Relaxed structures from a DFT study of InMe3 adsorbed on bare CoSi2(111), ending in a Si-Co-Si trilayer

They can include metastable forms and reference structures, such as a clean host or a free molecule. Learned potentials proposed many of the starting structures, and made any amorphous part.

A slab (C3Co27H9InSi54), relaxed in rev-vdW-DF2 with the first 27 atoms held:
94
Lattice="11.3464 0 0 -5.6732 9.8263 0 0 0 29.2262" pbc="T T F"
Si 0 0 5.039
Si 3.782 0 5.039
Si 7.564 0 5.039
Si -1.891 3.275 5.039
Si 1.891 3.275 5.039
Si 5.673 3.275 5.039
Si -3.782 6.551 5.039
Si 0 6.551 5.039
Si 3.782 6.551 5.039
Co 0 2.184 5.811
Co 3.782 2.184 5.811
Co 7.565 2.184 5.811
Co -1.891 5.459 5.811
Co 1.891 5.459 5.811
Co 5.673 5.459 5.811
Co -3.782 8.735 5.811
Co 0 8.735 5.811
Co 3.782 8.735 5.811
Si 1.891 1.091 6.583
Si 5.673 1.091 6.583
Si 9.455 1.091 6.583
Si 0 4.367 6.583
Si 3.782 4.367 6.583
Si 7.564 4.367 6.583
Si -1.891 7.642 6.583
Si 1.891 7.642 6.583
Si 5.673 7.642 6.583
Si 0.006 2.179 8.104
Si 3.785 2.182 8.103
Si 7.568 2.179 8.102
Si -1.887 5.456 8.105
Si 1.896 5.456 8.105
Si 5.68 5.456 8.103
Si -3.781 8.73 8.104
Si 0.004 8.732 8.104
Si 3.786 8.734 8.104
Co 1.898 1.086 8.917
Co 5.675 1.089 8.915
Co 9.46 1.092 8.917
Co 0.004 4.362 8.913
Co 3.789 4.367 8.915
Co 7.57 4.361 8.915
Co -1.889 7.641 8.913
Co 1.897 7.641 8.913
Co 5.674 7.639 8.917
Si -1.885 3.274 9.731
Si 1.897 3.273 9.715
Si 5.678 3.272 9.725
Si -3.778 6.547 9.716
Si 0.004 6.548 9.725
Si 3.784 6.548 9.731
Si -5.669 9.823 9.723
Si -1.885 9.821 9.732
Si 1.894 9.824 9.717
Si 1.907 1.083 11.234
Si 5.68 1.094 11.229
Si 9.463 1.093 11.234
Si 0.011 4.364 11.23
Si 3.8 4.359 11.23
Si 7.568 4.354 11.229
Si -1.881 7.634 11.231
Si 1.898 7.637 11.231
Si 5.676 7.632 11.234
Co -1.882 3.281 12.049
Co 1.904 3.273 12.021
Co 5.681 3.27 12.04
Co -3.775 6.539 12.023
Co 0.008 6.546 12.041
Co 3.78 6.541 12.05
Co -5.665 9.821 12.032
Co 1.894 9.824 12.024
Co -1.874 9.815 12.05
Si 0.007 2.181 12.719
Si 3.784 2.178 12.736
Si 7.572 2.179 12.737
Si -1.882 5.467 12.731
Si 1.885 5.453 12.73
Si 5.677 5.458 12.737
Si -3.777 8.728 12.72
Si 0.012 8.722 12.731
Si 3.784 8.732 12.72
In 0.006 6.533 15.007
H 0.498 3.767 15.239
H -2.636 7.485 15.245
H 2.147 8.347 15.251
H 2.031 4.613 15.636
H -2.669 5.731 15.631
H 0.644 9.244 15.648
C 0.939 4.641 15.735
C -2.1 6.663 15.736
C 1.17 8.287 15.746
H 0.669 4.637 16.802
H -1.966 6.891 16.804
H 1.308 8.054 16.813

A slab (C3Co27H9InSi54), relaxed in vdW-DF2 with the first 27 atoms held:
94
Lattice="11.6053 0 0 -5.8027 10.0505 0 0 0 29.8932" pbc="T T F"
Si 0 0 5.154
Si 3.869 0 5.154
Si 7.737 0 5.154
Si -1.934 3.35 5.154
Si 1.934 3.35 5.154
Si 5.802 3.35 5.154
Si -3.869 6.7 5.154
Si 0 6.7 5.154
Si 3.869 6.7 5.154
Co 0 2.234 5.944
Co 3.869 2.234 5.944
Co 7.737 2.234 5.944
Co -1.934 5.584 5.944
Co 1.934 5.584 5.944
Co 5.802 5.584 5.944
Co -3.869 8.934 5.944
Co 0 8.934 5.944
Co 3.869 8.934 5.944
Si 1.934 1.116 6.733
Si 5.802 1.116 6.733
Si 9.671 1.116 6.733
Si 0 4.466 6.733
Si 3.869 4.466 6.733
Si 7.737 4.466 6.733
Si -1.934 7.817 6.733
Si 1.934 7.817 6.733
Si 5.802 7.817 6.733
Si 0.007 2.231 8.283
Si 3.875 2.229 8.281
Si 7.743 2.229 8.281
Si -1.929 5.58 8.281
Si 1.941 5.579 8.281
Si 5.81 5.579 8.28
Si -3.86 8.928 8.282
Si 0.006 8.93 8.281
Si 3.873 8.928 8.283
Co 1.941 1.111 9.123
Co 5.808 1.113 9.124
Co 9.678 1.113 9.124
Co 0.006 4.466 9.126
Co 3.876 4.463 9.123
Co 7.743 4.462 9.124
Co -1.926 7.812 9.127
Co 1.938 7.812 9.126
Co 5.81 7.813 9.123
Si -1.928 3.347 9.967
Si 1.941 3.346 9.961
Si 5.809 3.346 9.969
Si -3.861 6.696 9.966
Si 0.006 6.696 9.981
Si 3.875 6.696 9.964
Si -5.796 10.046 9.965
Si -1.927 10.046 9.968
Si 1.94 10.046 9.964
Si 1.95 1.107 11.5
Si 5.816 1.111 11.499
Si 9.685 1.109 11.5
Si 0.014 4.461 11.502
Si 3.887 4.457 11.499
Si 7.749 4.456 11.499
Si -1.918 7.807 11.504
Si 1.946 7.807 11.503
Si 5.817 7.807 11.5
Co -1.922 3.343 12.322
Co 1.948 3.343 12.314
Co 5.816 3.342 12.326
Co -3.855 6.691 12.321
Co 0.012 6.693 12.347
Co 3.881 6.692 12.319
Co -5.789 10.042 12.321
Co -1.921 10.042 12.324
Co 1.946 10.043 12.318
Si 0.009 2.227 13.049
Si 1.943 5.578 13.047
Si 3.877 8.93 13.05
Si 3.874 2.228 13.058
Si 7.747 2.227 13.058
Si -1.927 5.577 13.051
Si 5.81 5.581 13.058
Si -3.861 8.928 13.056
Si 0.009 8.931 13.051
H -0.214 3.841 15.775
H 2.749 7.645 15.833
H -2.094 8.279 15.787
H 1.639 9.014 16.105
H 1.502 4.119 16.172
In 0.148 6.609 16.189
H -2.681 6.654 16.228
C 0.476 4.394 16.413
C -1.935 7.42 16.439
C 1.899 8.003 16.414
H 0.27 4.141 17.456
H -2.034 7.742 17.478
H 2.172 8.01 17.472

A slab (C3Co27H9InSi54), relaxed in rev-vdW-DF2 with the first 27 atoms held:
94
Lattice="11.3464 0 0 -5.6732 9.8263 0 0 0 29.2262" pbc="T T F"
Si 0 0 5.039
Si 3.782 0 5.039
Si 7.564 0 5.039
Si -1.891 3.275 5.039
Si 1.891 3.275 5.039
Si 5.673 3.275 5.039
Si -3.782 6.551 5.039
Si 0 6.551 5.039
Si 3.782 6.551 5.039
Co 0 2.184 5.811
Co 3.782 2.184 5.811
Co 7.565 2.184 5.811
Co -1.891 5.459 5.811
Co 1.891 5.459 5.811
Co 5.673 5.459 5.811
Co -3.782 8.735 5.811
Co 0 8.735 5.811
Co 3.782 8.735 5.811
Si 1.891 1.091 6.583
Si 5.673 1.091 6.583
Si 9.455 1.091 6.583
Si 0 4.367 6.583
Si 3.782 4.367 6.583
Si 7.564 4.367 6.583
Si -1.891 7.642 6.583
Si 1.891 7.642 6.583
Si 5.673 7.642 6.583
Si 0.009 2.172 8.083
Si 3.774 2.188 8.09
Si 7.559 2.202 8.11
Si -1.893 5.46 8.107
Si 1.911 5.451 8.096
Si 5.658 5.464 8.1
Si -3.787 8.737 8.094
Si -0.016 8.743 8.108
Si 3.816 8.72 8.101
Co 1.887 1.093 8.885
Co 5.665 1.102 8.934
Co 9.477 1.081 8.882
Co 0.018 4.349 8.914
Co 3.78 4.358 8.936
Co 7.555 4.399 8.93
Co 1.906 7.646 8.897
Co -1.908 7.638 8.977
Co 5.698 7.63 8.966
Si 7.576 0.002 9.613
Si 9.452 3.268 9.627
Si 0.021 6.547 9.574
Si 3.779 0.009 9.709
Si 1.911 3.26 9.729
Si 5.678 3.287 9.736
Si 3.787 6.546 9.721
Si -5.669 9.82 9.721
Si 7.56 6.553 9.804
Si 1.869 1.099 11.124
Si 9.474 1.091 11.176
Si 0.074 4.304 11.212
Si 3.763 4.354 11.237
Si 7.567 4.407 11.235
Si 1.882 7.655 11.221
Si 5.658 1.093 11.257
Si 5.67 7.64 11.278
Si -1.909 7.656 11.308
Co -0.002 6.508 11.835
Co 7.585 0.019 11.89
Co -1.891 3.286 11.906
Co 3.728 0.046 12.024
Co 3.747 6.565 12.047
Co 0.001 0.041 12.078
Co 1.907 3.196 12.132
Co 5.712 3.305 12.064
Co 7.524 6.561 12.25
Si 7.596 2.182 12.615
Si -1.838 5.417 12.619
Si 1.872 5.446 12.644
Si -3.808 8.774 12.639
Si -0.103 2.232 12.68
Si 3.889 2.228 12.715
Si 5.561 5.439 12.713
Si 0.011 8.73 12.677
Si 3.758 8.755 12.661
H -3.724 6.505 14.115
In 1.882 1.191 14.249
C -2.75 5.907 14.223
C 0.138 8.7 14.58
H 8.301 4.997 14.764
H -2.117 6.561 14.839
H 1.029 8.133 14.888
H 0.225 9.735 14.946
H -0.759 8.242 15.021
C 1.845 1.024 16.419
H 0.956 0.451 16.705
H 2.755 0.507 16.742
H 1.806 2.032 16.848

A slab (C3Co27H9InSi54), relaxed in vdW-DF2 with the first 27 atoms held:
94
Lattice="11.6053 0 0 -5.8027 10.0505 0 0 0 29.8932" pbc="T T F"
Si 0 0 5.154
Si 3.869 0 5.154
Si 7.737 0 5.154
Si -1.934 3.35 5.154
Si 1.934 3.35 5.154
Si 5.802 3.35 5.154
Si -3.869 6.7 5.154
Si 0 6.7 5.154
Si 3.869 6.7 5.154
Co 0 2.234 5.944
Co 3.869 2.234 5.944
Co 7.737 2.234 5.944
Co -1.934 5.584 5.944
Co 1.934 5.584 5.944
Co 5.802 5.584 5.944
Co -3.869 8.934 5.944
Co 0 8.934 5.944
Co 3.869 8.934 5.944
Si 1.934 1.116 6.733
Si 5.802 1.116 6.733
Si 9.671 1.116 6.733
Si 0 4.466 6.733
Si 3.869 4.466 6.733
Si 7.737 4.466 6.733
Si -1.934 7.817 6.733
Si 1.934 7.817 6.733
Si 5.802 7.817 6.733
Si 0.003 2.224 8.263
Si 3.857 2.239 8.283
Si 7.752 2.219 8.286
Si -1.928 5.564 8.295
Si 1.954 5.571 8.279
Si 5.784 5.585 8.291
Si 0.019 8.941 8.29
Si 3.874 8.939 8.261
Si -3.888 8.95 8.299
Co 1.918 1.132 9.13
Co 5.807 1.127 9.138
Co 9.698 1.099 9.091
Co 0.021 4.442 9.122
Co 7.728 4.454 9.129
Co -1.93 7.817 9.136
Co 1.969 7.813 9.115
Co 5.775 7.827 9.119
Co 3.871 4.46 9.161
Si 9.679 3.335 9.85
Si 0.023 6.692 9.762
Si 7.717 6.699 9.822
Si 3.864 0.015 9.864
Si 1.95 10.049 9.856
Si 1.946 3.344 9.984
Si 5.799 3.351 9.971
Si 3.879 6.688 9.972
Si -5.796 10.046 9.957
Si 9.699 1.087 11.437
Si 1.91 1.148 11.491
Si 5.832 1.107 11.521
Si 0.024 4.417 11.513
Si 7.741 4.447 11.528
Si 3.856 4.45 11.525
Si 1.971 7.844 11.493
Si 5.772 7.828 11.482
Si -1.928 7.822 11.588
Co 0.024 6.678 12.051
Co 7.716 6.704 12.144
Co 3.846 0.026 12.193
Co 7.781 0.011 12.186
Co 9.682 3.315 12.168
Co 0.002 0 12.341
Co 1.931 3.343 12.412
Co 5.803 3.348 12.36
Co 3.864 6.696 12.363
Si -1.938 5.577 12.934
Si -3.874 8.922 12.922
Si 0.01 8.926 12.932
Si -0.085 2.196 13.018
Si 3.922 2.194 13.009
Si 7.76 2.227 12.96
Si 5.819 5.601 12.964
Si 1.91 5.655 12.962
Si 3.87 8.94 13.014
In 1.952 3.325 14.944
C -1.951 5.562 14.861
C 0.056 8.927 14.857
H -2.807 4.98 15.213
H -1.035 5.101 15.243
H 0.929 8.372 15.209
H 0.122 9.957 15.216
H -2.03 6.575 15.259
H -0.849 8.471 15.264
C 1.95 3.344 17.164
H 2.221 2.35 17.515
H 0.952 3.609 17.506
H 2.678 4.079 17.503
